Relaxed structures: P4132 Ta3Al2C(100) on Fm-3m LaSb(100)

2 cells of Ta3Al2C(100) on 5 of LaSb(100), with [01-1] along [01-3]; the film is strained by +3.8% and +3.8% in the plane and −2.5% along its normal. The learned potential PET-MAD placed the film on the substrate, for up to three pairs of terminations. DFT then relaxed up to 6 Å on each side of the interface, with the rest of the substrate held and the rest of the film rigid, and the same atoms of each slab alone.

The interface (28 Al, 14 C, 20 La, 20 Sb and 42 Ta atoms), relaxed in r2SCAN+rVV10:
124
Lattice="4.6235 9.2471 0 -9.2471 4.6235 0 0 0 38.4" pbc="T T F"
Sb -0.004 0.014 7.617
Sb -4.627 4.638 7.617
Sb -0.004 4.638 7.617
Sb -4.627 9.261 7.617
Sb -0.004 9.261 7.617
La -2.312 2.329 7.778
La -6.935 6.953 7.778
La -2.312 6.953 7.778
La 2.312 6.953 7.778
La -2.312 11.577 7.778
La 0.005 0.013 10.906
Sb -2.316 2.323 10.936
La -4.619 4.637 10.906
La 0.005 4.637 10.906
Sb -6.94 6.946 10.936
Sb -2.316 6.946 10.936
Sb 2.307 6.946 10.936
La -4.619 9.26 10.906
La 0.005 9.26 10.906
Sb -2.316 11.57 10.936
Sb -4.603 4.614 14.005
Sb 4.605 9.254 14.125
La -2.342 11.544 14.131
La -2.275 2.309 14.172
Sb 0.036 4.631 14.226
La -6.92 6.94 14.19
La -2.281 6.934 14.197
La 2.326 6.947 14.214
Sb -4.629 9.238 14.209
Sb 0.033 9.258 14.23
La -4.602 4.442 17.057
La 0.062 0.23 17.335
Sb -2.465 11.681 17.329
La 0.392 4.534 17.489
Sb -2.415 6.745 17.548
La -4.575 9.173 17.532
La -0.227 9.375 17.539
Sb -6.73 6.751 17.741
Sb 2.47 7.024 17.799
Sb -2.201 2.444 17.885
Ta -1.973 4.807 19.592
C 0.676 10.262 19.602
Ta -4.249 11.869 19.61
Al -6.651 4.514 19.701
Ta -4.508 6.452 19.806
Al 0.128 6.882 19.795
Ta 2.353 9.044 19.872
C -5.353 8.335 20.1
Ta -4.038 2.976 20.345
Ta -6.311 10.108 20.406
Al -0.879 2.404 20.559
Al -3.374 9.387 20.565
C -3.403 5.065 21.037
Ta -7.125 7.074 21.028
C 3.469 7.58 21.056
Ta -0.305 9.391 21.221
Al 0.244 4.723 21.274
Al -2.139 11.7 21.423
Ta -8.97 4.658 21.491
Ta -2.085 6.874 21.616
Ta -5.256 5.126 22.19
Ta 1.629 7.485 22.21
Al -4.779 8.078 22.309
Al 2.166 10.462 22.383
Ta -2.376 4.11 22.73
C -7.388 5.704 22.685
Ta -4.721 11.132 22.721
C -0.53 7.937 22.798
Al 2.187 4.654 23.071
Al -0.128 11.585 23.087
Ta 0.137 2.434 23.261
Ta -2.3 9.345 23.28
Ta -7.391 3.836 23.896
Ta -0.43 6.052 23.892
Al -3.452 6.611 24.088
Al 3.509 8.946 24.083
C -0.997 3.96 24.441
Ta -6.41 6.711 24.43
Ta 0.492 9.016 24.444
C -3.316 10.929 24.442
Al -4.584 4.346 24.815
Al 2.352 6.658 24.815
Ta -2.374 2.257 25.012
Ta -4.686 9.192 25.012
Ta 0.888 4.043 25.608
Ta -1.424 10.979 25.608
Al 0.375 1.047 25.775
Al -1.937 7.982 25.775
Ta -2.015 4.973 26.151
C -6.237 8.093 26.174
C 0.699 10.405 26.174
Ta -4.327 11.908 26.151
Al -6.591 4.521 26.542
Al 0.344 6.832 26.542
Ta -4.52 6.718 26.741
Ta 2.415 9.03 26.741
Ta -3.991 3.054 27.345
Ta -6.303 9.989 27.345
Al -0.993 2.505 27.526
Al -3.305 9.44 27.526
C -3.41 5.197 27.888
Ta -7.258 7.102 27.885
C 3.525 7.509 27.888
Ta -0.323 9.414 27.885
Al 0.138 4.776 28.256
Al -2.174 11.712 28.256
Ta -8.98 4.622 28.368
Ta -2.045 6.933 28.368
Ta -5.349 5.189 29.065
Ta 1.586 7.501 29.065
Ta -2.351 4.161 29.409
Al -4.793 8.152 29.358
Al 2.143 10.464 29.358
Ta -4.663 11.096 29.409
C -7.397 5.755 29.657
C -0.462 8.067 29.657
Ta 0.14 2.288 30.067
Al -4.933 2.53 30.06
Al 2.002 4.841 30.06
Ta -2.172 9.223 30.067
Ta -7.542 3.84 30.561
Ta -0.607 6.152 30.561
Al -3.339 6.424 30.843
Al 3.596 8.735 30.843

The strained slab of P4132 Ta3Al2C(100) alone (28 Al, 14 C and 42 Ta atoms), relaxed in r2SCAN+rVV10:
84
Lattice="4.6235 9.2471 0 -9.2471 4.6235 0 0 0 25.6" pbc="T T F"
Ta -1.953 4.95 7.198
Ta -4.264 11.885 7.198
Al -6.639 4.537 7.302
Al 0.296 6.848 7.302
Ta -4.545 6.444 7.461
Ta 2.391 8.755 7.461
C -5.49 8.226 7.688
C 1.445 10.538 7.688
Al -1.201 2.365 8.018
Ta -4.033 3.135 8.001
Al -3.512 9.3 8.018
Ta -6.344 10.07 8.001
C -3.385 5.121 8.653
Ta -7.109 7.038 8.71
C 3.55 7.433 8.653
Ta -0.173 9.35 8.709
Al 0.201 4.651 8.857
Al -2.11 11.587 8.857
Ta -9.022 4.595 9.087
Ta -2.087 6.906 9.087
Ta -5.226 5.124 9.819
Ta 1.71 7.435 9.819
Al -4.781 8.071 9.917
Al 2.154 10.383 9.917
Ta -2.357 4.109 10.302
C -7.404 5.616 10.261
C -0.468 7.928 10.261
Ta -4.668 11.044 10.302
Al 2.174 4.629 10.64
Al -0.138 11.564 10.64
Ta 0.079 2.389 10.813
Ta -2.232 9.325 10.813
Ta -7.377 3.776 11.456
Ta -0.442 6.088 11.455
Al -3.413 6.597 11.654
Al 3.523 8.908 11.654
C -0.961 3.957 12.004
Ta -6.414 6.697 11.995
Ta 0.521 9.009 11.995
C -3.272 10.893 12.004
Al -4.561 4.317 12.382
Al 2.375 6.629 12.382
Ta -2.351 2.227 12.578
Ta -4.662 9.162 12.578
Ta 0.911 4.014 13.174
Ta -1.401 10.949 13.174
Al 0.398 1.017 13.341
Al -1.914 7.952 13.341
Ta -1.992 4.944 13.718
C -6.214 8.064 13.741
C 0.722 10.376 13.741
Ta -4.304 11.879 13.718
Al -6.569 4.491 14.108
Al 0.367 6.803 14.108
Ta -4.497 6.688 14.308
Ta 2.438 9 14.308
Ta -3.969 3.025 14.911
Ta -6.28 9.96 14.911
Al -0.97 2.475 15.093
Al -3.282 9.41 15.093
C -3.387 5.168 15.454
Ta -7.235 7.072 15.452
C 3.548 7.479 15.454
Ta -0.3 9.384 15.452
Al 0.161 4.747 15.823
Al -2.151 11.682 15.823
Ta -8.957 4.592 15.935
Ta -2.022 6.904 15.935
Ta -5.326 5.159 16.632
Ta 1.61 7.471 16.632
Al -4.77 8.122 16.924
Al 2.166 10.434 16.924
Ta -2.328 4.131 16.976
Ta -4.64 11.067 16.976
C -7.374 5.726 17.224
C -0.439 8.037 17.224
Ta 0.163 2.258 17.634
Al -4.91 2.5 17.627
Al 2.025 4.812 17.627
Ta -2.149 9.193 17.634
Ta -7.519 3.811 18.128
Ta -0.584 6.122 18.128
Al -3.316 6.394 18.409
Al 3.62 8.706 18.409

The interface (28 Al, 14 C, 20 La, 20 Sb and 42 Ta atoms), relaxed in r2SCAN+rVV10:
124
Lattice="4.6235 9.2471 0 -9.2471 4.6235 0 0 0 36" pbc="T T F"
Sb -0.004 0.014 6.524
Sb -4.627 4.638 6.524
Sb -0.004 4.638 6.524
Sb -4.627 9.261 6.524
Sb -0.004 9.261 6.524
La -2.312 2.329 6.684
La -6.935 6.953 6.684
La -2.312 6.953 6.684
La 2.312 6.953 6.684
La -2.312 11.577 6.684
La 0.005 0.013 9.812
Sb -2.316 2.323 9.842
La -4.619 4.637 9.812
La 0.005 4.637 9.812
Sb -6.94 6.946 9.842
Sb -2.316 6.946 9.842
Sb 2.307 6.946 9.842
La -4.619 9.26 9.812
La 0.005 9.26 9.812
Sb -2.316 11.57 9.842
Sb 0.007 4.625 12.947
Sb -0.001 0.016 13.019
La -6.926 6.938 13.045
La -2.368 2.338 13.052
Sb -4.65 4.658 13.072
La 2.317 6.921 13.086
La -2.3 6.955 13.096
Sb -4.621 9.228 13.133
Sb -0.012 9.242 13.143
La -2.304 11.563 13.111
La 0.004 4.491 16.043
La 4.401 9.319 16.13
Sb -2.478 2.531 16.29
La -4.71 4.97 16.314
La -4.362 9.181 16.442
Sb 2.316 6.809 16.493
La 0.169 9.226 16.477
Sb -2.257 11.756 16.558
Sb -2.051 6.882 16.731
Sb -7.292 6.798 17.064
Ta -4.517 2.518 18.428
Al -2.398 4.629 18.534
Ta -6.832 9.386 18.475
Al -4.778 11.726 18.529
C -5.066 8.29 18.747
C 1.785 10.54 18.832
Ta -0.075 6.535 18.947
Ta -7.094 4.263 18.968
Al -2.345 10.432 19.134
Al -0.084 3.619 19.215
Ta -3.2 7.517 19.349
Ta -0.964 0.528 19.444
Ta 0.275 9.284 19.945
Al -4.511 4.923 20.009
Ta -6.523 6.988 19.951
Al 2.4 7.24 20.161
C -8.144 5.367 20.406
C -1.144 7.592 20.427
Ta -2.671 2.592 20.632
Ta -4.933 9.561 20.568
Al -1.019 11.915 20.912
Al 1.333 4.942 20.959
Ta -1.707 5.471 21.106
Ta -4.038 12.421 21.097
Ta 0.077 2.161 21.65
Ta -2.224 9.036 21.672
Al -4.304 6.88 21.847
Al 2.599 9.219 21.903
Ta -6.674 5.078 22.205
C -3.906 10.504 22.241
C -1.622 3.583 22.268
Ta 0.26 7.371 22.252
Al -6.571 8.032 22.608
Al 0.316 10.365 22.589
Ta -3.79 4.132 22.805
Ta 3.17 6.429 22.824
Ta -0.088 4.66 23.426
Ta -2.401 11.602 23.405
Al -2.312 6.756 23.603
Al -4.623 13.691 23.603
Ta -1.851 2.161 23.968
C -5.695 4.081 23.969
C 1.24 6.392 23.969
Ta -4.162 9.096 23.968
Al -8.102 6.72 24.33
Al -1.167 9.032 24.33
Ta -5.103 6.201 24.529
Ta 1.832 8.513 24.529
Ta -4.579 2.515 25.089
Ta 2.356 4.827 25.089
Al -2.466 4.761 25.322
Al -4.777 11.697 25.322
Ta -7.067 4.285 25.698
Ta -0.132 6.597 25.698
C -5.14 8.051 25.689
C 1.795 10.362 25.689
Al -0.185 3.629 26.049
Al -2.497 10.564 26.049
Ta -0.67 0.625 26.287
Ta -2.982 7.561 26.287
Ta -6.768 7.016 26.814
Ta 0.167 9.327 26.814
Al -4.466 4.908 27.019
Al 2.469 7.219 27.019
Ta -2.677 2.549 27.299
Ta -4.989 9.484 27.299
C -8.139 5.275 27.509
C -1.203 7.587 27.509
Al 1.276 4.982 27.827
Al -1.036 11.917 27.827
Ta -1.646 5.403 27.968
Ta -3.957 12.339 27.968
Ta -0.033 2.405 28.525
Ta -2.344 9.34 28.525
Ta -6.579 5.16 28.836
Ta 0.357 7.471 28.836
Al -4.16 6.753 28.886
Al 2.775 9.065 28.886
C -1.748 3.493 29.064
C -4.06 10.429 29.064
Al -6.588 8.022 29.42
Al 0.347 10.334 29.42
Ta -3.659 3.954 29.497
Ta -5.97 10.89 29.497

The strained slab of P4132 Ta3Al2C(100) alone (28 Al, 14 C and 42 Ta atoms), relaxed in r2SCAN+rVV10:
84
Lattice="4.6235 9.2471 0 -9.2471 4.6235 0 0 0 25.6" pbc="T T F"
Ta -4.373 2.546 7.263
Al -2.433 4.778 7.276
Ta -6.685 9.481 7.263
Al -4.745 11.713 7.275
C -5.17 8.231 7.69
C 1.766 10.542 7.69
Al 0.001 3.594 7.877
Ta -7.063 4.157 7.932
Ta -0.128 6.469 7.932
Al -2.311 10.529 7.877
Ta -0.939 0.577 8.235
Ta -3.251 7.512 8.235
Ta -6.669 6.956 8.757
Ta 0.266 9.268 8.757
Al -4.507 4.929 8.922
Al 2.429 7.241 8.922
C -8.132 5.309 9.261
C -1.197 7.62 9.261
Ta -2.669 2.613 9.444
Ta -4.981 9.548 9.444
Al 1.339 4.94 9.742
Al -0.972 11.875 9.742
Ta -1.739 5.479 9.952
Ta -4.051 12.415 9.952
Ta 0.062 2.122 10.475
Ta -2.25 9.057 10.475
Al -4.326 6.894 10.709
Al 2.609 9.206 10.709
C -1.595 3.577 11.085
Ta -6.677 5.063 11.058
Ta 0.258 7.374 11.058
C -3.907 10.512 11.085
Al -6.604 8.035 11.421
Al 0.331 10.347 11.421
Ta -3.779 4.123 11.657
Ta 3.157 6.435 11.657
Ta -0.085 4.665 12.258
Ta -2.397 11.6 12.258
Al -2.317 6.756 12.435
Al -4.629 13.691 12.435
Ta -1.856 2.161 12.8
C -5.701 4.081 12.801
C 1.235 6.393 12.801
Ta -4.168 9.097 12.8
Al -8.107 6.721 13.162
Al -1.172 9.032 13.162
Ta -5.109 6.201 13.361
Ta 1.827 8.513 13.361
Ta -4.585 2.515 13.921
Ta 2.351 4.827 13.921
Al -2.471 4.762 14.154
Al -4.783 11.697 14.154
Ta -7.072 4.285 14.53
Ta -0.137 6.597 14.53
C -5.145 8.051 14.52
C 1.79 10.363 14.52
Al -0.19 3.629 14.881
Al -2.502 10.564 14.881
Ta -0.676 0.626 15.119
Ta -2.987 7.561 15.119
Ta -6.774 7.016 15.646
Ta 0.162 9.328 15.646
Al -4.471 4.908 15.85
Al 2.464 7.22 15.85
Ta -2.683 2.549 16.131
Ta -4.995 9.484 16.131
C -8.144 5.275 16.34
C -1.209 7.587 16.34
Al 1.271 4.982 16.659
Al -1.041 11.917 16.659
Ta -1.651 5.404 16.8
Ta -3.963 12.339 16.8
Ta -0.038 2.405 17.357
Ta -2.35 9.341 17.357
Ta -6.584 5.16 17.668
Al -4.166 6.754 17.718
Ta 0.351 7.471 17.668
Al 2.77 9.066 17.718
C -1.753 3.494 17.896
C -4.065 10.429 17.896
Ta -3.664 3.954 18.329
Al -6.594 8.023 18.252
Al 0.342 10.334 18.252
Ta -5.976 10.89 18.329

The interface (28 Al, 14 C, 20 La, 20 Sb and 42 Ta atoms), relaxed in r2SCAN+rVV10:
124
Lattice="4.6235 9.2471 0 -9.2471 4.6235 0 0 0 38.4" pbc="T T F"
Sb -0.004 0.014 7.691
Sb -4.627 4.638 7.691
Sb -0.004 4.638 7.691
Sb -4.627 9.261 7.691
Sb -0.004 9.261 7.691
La -2.312 2.329 7.852
La -6.935 6.953 7.852
La -2.312 6.953 7.852
La 2.312 6.953 7.852
La -2.312 11.577 7.852
La 0.005 0.013 10.98
Sb -2.316 2.323 11.01
La -4.619 4.637 10.98
La 0.005 4.637 10.98
Sb -6.94 6.946 11.01
Sb -2.316 6.946 11.01
Sb 2.307 6.946 11.01
La -4.619 9.26 10.98
La 0.005 9.26 10.98
Sb -2.316 11.57 11.01
Sb 0.004 0.009 14.065
Sb 0.009 9.246 14.182
La -2.317 11.54 14.203
La -2.289 2.339 14.268
Sb -4.613 4.627 14.292
La -2.298 6.911 14.26
La 2.33 6.939 14.284
La -6.896 6.955 14.251
Sb -4.629 9.222 14.284
Sb 0.043 4.631 14.36
La -9.044 4.741 17.103
La 0.014 9.324 17.324
La -4.651 4.294 17.524
Sb -2.428 11.485 17.477
Sb -2.238 6.889 17.634
La -4.701 9.345 17.564
Sb -2.133 2.222 17.679
La 0.221 4.617 17.684
Sb 2.354 7.137 17.757
Sb -6.733 6.812 17.932
Al -4.431 11.918 19.544
Al -2.309 4.927 19.64
Ta 2.819 9.325 19.744
Ta -4.225 6.958 19.784
Ta -0.856 7.58 20.239
Ta -7.596 5.292 20.297
Al -6.81 8.391 20.316
Al 0.031 10.61 20.358
C -0.377 1.252 20.77
Ta 2.236 6.627 20.802
C -2.773 8.251 20.783
Ta -4.714 4.432 21.003
Al -0.055 4.857 21.053
Al -2.336 11.814 21.154
Ta -2.089 2.562 21.258
Ta -4.41 9.553 21.297
Ta 4.258 8.545 22.004
Al 1.251 9.061 22.047
Ta -2.678 6.316 22.053
Al -5.735 6.799 22.116
C -5.602 11.093 22.449
Ta 0.589 2.236 22.466
C -3.216 4.159 22.471
Ta -1.727 9.193 22.481
Al 0.088 6.827 22.832
Al -6.855 4.536 22.894
Ta -4.569 2.401 23.035
Ta 2.314 4.747 23.038
Ta -1.348 4.185 23.621
Ta -3.684 11.11 23.658
Al -1.895 1.211 23.816
Al -4.203 8.152 23.843
C 0.769 3.649 24.206
Ta -4.279 5.149 24.214
Ta 2.651 7.47 24.202
C -1.549 10.601 24.192
Al -8.86 4.708 24.595
Al -1.891 7.032 24.606
Ta -6.753 6.908 24.773
Ta 0.183 9.224 24.774
Ta -6.234 3.236 25.369
Ta 0.701 5.548 25.369
Al -3.228 2.727 25.566
Al -5.54 9.662 25.566
Ta -0.246 2.651 25.931
C -5.65 5.351 25.932
C 1.285 7.662 25.932
Ta -2.557 9.586 25.931
Al -2.103 5.003 26.273
Al -4.415 11.938 26.273
Ta -4.297 7.082 26.48
Ta 2.638 9.393 26.48
Ta -7.556 5.281 27.119
Ta -0.621 7.593 27.119
Al -7.015 8.313 27.271
Al -0.08 10.625 27.271
C -0.453 1.245 27.637
Ta -4.667 4.35 27.62
Ta 2.268 6.662 27.62
C -2.764 8.18 27.637
Al -0.073 4.862 28.012
Al -2.384 11.797 28.012
Ta -2.19 2.589 28.14
Ta -4.502 9.524 28.14
Ta -2.674 6.298 28.82
Ta 4.261 8.609 28.82
Al -5.773 6.795 29.037
Al 1.163 9.107 29.037
Ta 0.513 2.355 29.221
C -3.252 4.161 29.225
Ta -1.799 9.29 29.221
C -5.564 11.096 29.225
Al -6.839 4.325 29.927
Al 0.097 6.636 29.927
Ta -4.472 2.473 29.97
Ta -6.784 9.408 29.97
C 0.456 4.326 30.219
C -1.856 11.262 30.219
Ta -1.564 3.989 30.49
Ta -3.876 10.925 30.49
Al -1.747 1.193 30.668
Al -4.059 8.129 30.668
Ta -4.243 5.184 30.756
Ta 2.692 7.495 30.756

The strained slab of P4132 Ta3Al2C(100) alone (28 Al, 14 C and 42 Ta atoms), relaxed in r2SCAN+rVV10:
84
Lattice="4.6235 9.2471 0 -9.2471 4.6235 0 0 0 25.6" pbc="T T F"
Al -2.232 5.009 7.149
Al -4.544 11.944 7.149
Ta -4.119 6.897 7.466
Ta 2.817 9.209 7.466
Ta -7.641 5.248 7.955
Ta -0.706 7.56 7.955
Al -6.749 8.197 7.985
Al 0.186 10.509 7.985
C -0.365 1.28 8.323
C -2.677 8.215 8.323
Ta -4.629 4.352 8.585
Al -0.01 4.809 8.641
Ta 2.306 6.664 8.585
Al -2.322 11.745 8.641
Ta -2.047 2.554 8.961
Ta -4.358 9.489 8.961
Ta -2.669 6.316 9.69
Ta 4.266 8.628 9.69
Al -5.641 6.729 9.775
Al 1.294 9.041 9.775
Ta 0.638 2.222 10.102
C -3.186 4.172 10.106
Ta -1.673 9.158 10.102
C -5.498 11.107 10.106
Al -6.803 4.467 10.497
Al 0.133 6.778 10.497
Ta -4.539 2.388 10.675
Ta -6.85 9.323 10.675
Ta -1.316 4.158 11.29
Ta -3.627 11.093 11.29
Al -1.844 1.206 11.489
Al -4.156 8.141 11.489
C 0.805 3.631 11.834
C -1.507 10.566 11.834
Ta -4.233 5.126 11.868
Ta 2.702 7.437 11.868
Al -8.797 4.697 12.26
Al -1.862 7.009 12.26
Ta -6.712 6.893 12.428
Ta 0.223 9.205 12.428
Ta -6.195 3.216 13.02
Ta 0.74 5.527 13.02
Al -3.189 2.707 13.217
Al -5.501 9.642 13.217
Ta -0.206 2.631 13.582
C -5.611 5.33 13.583
C 1.325 7.642 13.583
Ta -2.518 9.566 13.582
Al -2.063 4.982 13.924
Al -4.375 11.918 13.924
Ta -4.258 7.061 14.13
Ta 2.678 9.373 14.13
Ta -7.517 5.261 14.77
Ta -0.582 7.572 14.77
Al -6.976 8.293 14.921
Al -0.041 10.605 14.921
C -0.413 1.225 15.288
Ta -4.628 4.33 15.271
Ta 2.308 6.642 15.271
C -2.725 8.16 15.288
Al -0.033 4.842 15.663
Al -2.345 11.777 15.663
Ta -2.151 2.569 15.79
Ta -4.463 9.504 15.79
Ta -2.635 6.277 16.471
Ta -4.947 13.212 16.471
Al -5.733 6.775 16.687
Al 1.202 9.087 16.687
Ta 0.552 2.334 16.872
C -3.213 4.14 16.875
Ta -1.76 9.27 16.872
C -5.525 11.076 16.875
Ta -4.432 2.453 17.621
Al -6.799 4.304 17.578
Al 0.136 6.616 17.578
Ta -6.744 9.388 17.621
C 0.496 4.306 17.87
C -1.816 11.242 17.87
Ta -1.525 3.969 18.141
Ta -3.837 10.904 18.141
Al -1.708 1.173 18.319
Al -4.019 8.108 18.319
Ta -4.204 5.163 18.407
Ta 2.731 7.475 18.407
